Relaxed surfaces of Y2NiSn6 (Cmmm)

Miller indices refer to the conventional cell with roughly a = 4.3 Å, b = 22.4 Å, c = 4.4 Å. A slab's termination, or an adsorbate's site, needn't be the most stable one. Unless it was free, the lattice is the bulk crystal's, which may come from another functional.

A (010) slab (1 Ni, 6 Sn and 2 Y atoms), relaxed in r2SCAN with the first 4 atoms held:
9
Lattice="4.3299 0 0 0 4.3961 0 0 0 24.3054" pbc="T T F"
Sn 0 2.198 10.352
Y 2.165 0 11.075
Sn 0 0 13.537
Sn 2.165 2.198 13.52
Y 0 0 7.975
Sn 2.165 2.198 8.191
Ni 0 2.198 15.018
Sn 0 0 16.61
Sn 2.165 2.198 16.675

A (130) slab (3 Ni, 18 Sn and 6 Y atoms), relaxed in r2SCAN:
27
Lattice="4.3961 0 0 0 13.1643 0 0 0 25.6923" pbc="T T F"
Sn 2.198 7.745 7.669
Sn 2.198 3.398 8.022
Sn 0 13.09 8.279
Y 0 9.69 8.927
Y 0 5.761 9.104
Ni 2.198 1.09 9.175
Sn 0 2.521 9.846
Sn 2.198 11.8 10.122
Sn 2.198 7.956 10.516
Sn 2.198 5.162 11.365
Sn 2.198 1.359 11.766
Sn 0 10.783 12.046
Y 0 7.543 12.72
Ni 2.198 12.096 12.846
Y 0 3.485 12.972
Sn 0 0.245 13.646
Sn 2.198 9.67 13.927
Sn 2.198 5.866 14.327
Sn 2.198 3.072 15.176
Sn 2.198 12.392 15.57
Sn 0 8.507 15.846
Ni 2.198 9.938 16.517
Y 0 5.267 16.588
Y 0 1.338 16.765
Sn 0 11.102 17.413
Sn 2.198 7.63 17.671
Sn 2.198 3.283 18.024

A (151) slab (5 Ni, 30 Sn and 10 Y atoms), relaxed in r2SCAN:
45
Lattice="6.1704 0 0 1.4257 13.8055 0 0 0 26.361" pbc="T T F"
Sn 1.469 5.426 7.63
Sn 4.515 5.421 7.666
Sn 1.471 11.518 7.809
Y 2.852 8.457 7.894
Sn 5.957 9.198 8.017
Ni 2.992 3.382 8.298
Sn 1.413 1.344 8.395
Sn 4.619 1.366 8.43
Y 4.49 12.184 8.402
Sn 1.437 3.897 10.266
Sn 4.569 3.86 10.272
Y 6.068 6.821 10.299
Sn 4.486 9.854 10.512
Ni 6.117 1.727 10.703
Sn 2.978 7.322 10.721
Y 1.382 10.464 10.901
Sn 2.921 13.414 10.972
Sn 6.017 13.398 10.959
Sn 1.52 2.119 12.806
Sn 4.599 2.146 12.849
Y 3.047 5.047 12.907
Sn 1.46 8.166 13.111
Ni 3.085 0 13.18
Sn 6.136 5.639 13.25
Y 4.549 8.759 13.454
Sn 2.997 11.659 13.512
Sn 6.076 11.686 13.555
Sn 1.579 0.408 15.402
Sn 4.675 0.392 15.389
Y 6.214 3.341 15.46
Sn 4.618 6.483 15.64
Ni 1.479 12.079 15.658
Sn 3.11 3.952 15.849
Y 1.528 6.985 16.062
Sn 3.027 9.945 16.089
Sn 6.159 9.909 16.095
Sn 2.977 12.439 17.931
Y 3.106 1.622 17.959
Sn 6.183 12.461 17.966
Ni 4.604 10.423 18.063
Sn 1.639 4.608 18.344
Y 4.744 5.348 18.467
Sn 6.125 2.287 18.552
Sn 3.081 8.385 18.695
Sn 6.128 8.379 18.731

A (131) slab (8 Ni, 48 Sn and 16 Y atoms), relaxed in r2SCAN:
72
Lattice="6.1704 0 0 2.9449 24.7004 0 0 0 26.7405" pbc="T T F"
Ni 6.171 0.843 8.089
Sn 4.605 23.738 8.486
Sn 7.486 23.735 8.537
Sn 1.568 7.964 8.645
Sn 2.983 11.544 8.621
Sn 6.197 11.493 8.602
Sn 6.122 20.228 8.579
Y 4.593 8.683 9.117
Y 2.969 20.922 9.062
Sn 4.438 17.996 9.236
Y 2.965 4.995 9.316
Sn 6.06 5.731 9.281
Y 7.515 17.247 9.309
Sn 1.616 2.011 9.582
Sn 4.555 2.047 9.575
Sn 6.106 14.283 9.607
Sn 2.97 14.329 9.665
Ni 6.026 24.668 10.616
Ni 7.637 12.323 10.738
Sn 4.506 22.645 11.3
Sn 7.563 22.662 11.343
Sn 3.014 10.339 11.42
Sn 6.132 10.312 11.412
Sn 2.986 19.106 11.616
Sn 4.6 6.813 11.656
Y 6.04 19.777 11.807
Y 6.177 3.769 11.921
Y 1.485 7.462 11.892
Y 4.562 16.103 11.95
Sn 3.092 4.373 12.301
Sn 7.643 16.686 12.315
Sn 1.529 0.922 12.474
Sn 4.671 0.897 12.453
Sn 3.045 13.261 12.567
Sn 6.087 13.301 12.559
Ni 2.993 23.532 13.325
Ni 4.603 11.207 13.416
Sn 7.68 21.438 14.181
Sn 4.551 21.478 14.173
Sn 3.122 9.116 14.267
Sn 6.151 9.141 14.287
Sn 1.559 5.665 14.44
Sn 6.124 18.053 14.425
Y 3.166 2.576 14.849
Y 4.645 6.27 14.82
Y 3.035 18.636 14.791
Y 7.727 14.962 14.933
Sn 6.222 3.225 15.084
Sn 4.61 15.633 15.124
Sn 4.582 24.4 15.32
Sn 7.634 24.427 15.329
Sn 3.09 12.094 15.44
Sn 6.203 12.077 15.397
Ni 6.129 22.416 16.003
Ni 1.57 10.071 16.124
Sn 4.626 20.41 17.076
Sn 7.661 20.456 17.134
Sn 3.035 8.028 17.158
Sn 6.267 7.992 17.165
Y 1.686 5.043 17.425
Y 6.252 17.492 17.431
Sn 4.762 4.307 17.459
Sn 3.158 16.743 17.504
Y 6.228 1.355 17.623
Y 4.627 13.817 17.679
Sn 3.083 2.075 18.095
Sn 4.613 23.195 18.119
Sn 7.569 23.246 18.138
Sn 6.281 11.004 18.203
Sn 7.644 14.511 18.162
Sn 2.991 11.001 18.255
Ni 4.65 9.195 18.652

A (041) slab (3 Ni, 18 Sn and 6 Y atoms), relaxed in r2SCAN:
27
Lattice="4.3299 0 0 -2.165 14.4367 0 0 0 24.183" pbc="T T F"
Sn 0 10.708 7.747
Sn 2.165 14.156 7.692
Sn 0 6.453 7.764
Y 0 3.143 8.138
Ni 0 13.075 8.748
Sn 2.165 5.132 9.176
Y 2.165 8.492 9.252
Sn 2.165 1.171 9.366
Sn 2.165 11.709 9.562
Sn 0 2.564 11.179
Y 0 5.892 11.342
Sn 0 9.331 11.442
Sn 0 13.176 11.362
Ni 2.165 1.339 12.091
Sn 2.165 7.783 12.741
Sn 2.165 3.938 12.821
Y 2.165 11.222 12.841
Sn 0 0.113 13.004
Sn 0 5.405 14.621
Sn 2.165 1.507 14.817
Y 0 8.622 14.931
Sn 0 11.982 15.007
Ni 2.165 4.039 15.435
Y 2.165 13.971 16.045
Sn 2.165 6.406 16.436
Sn 2.165 10.661 16.419
Sn 0 2.958 16.491
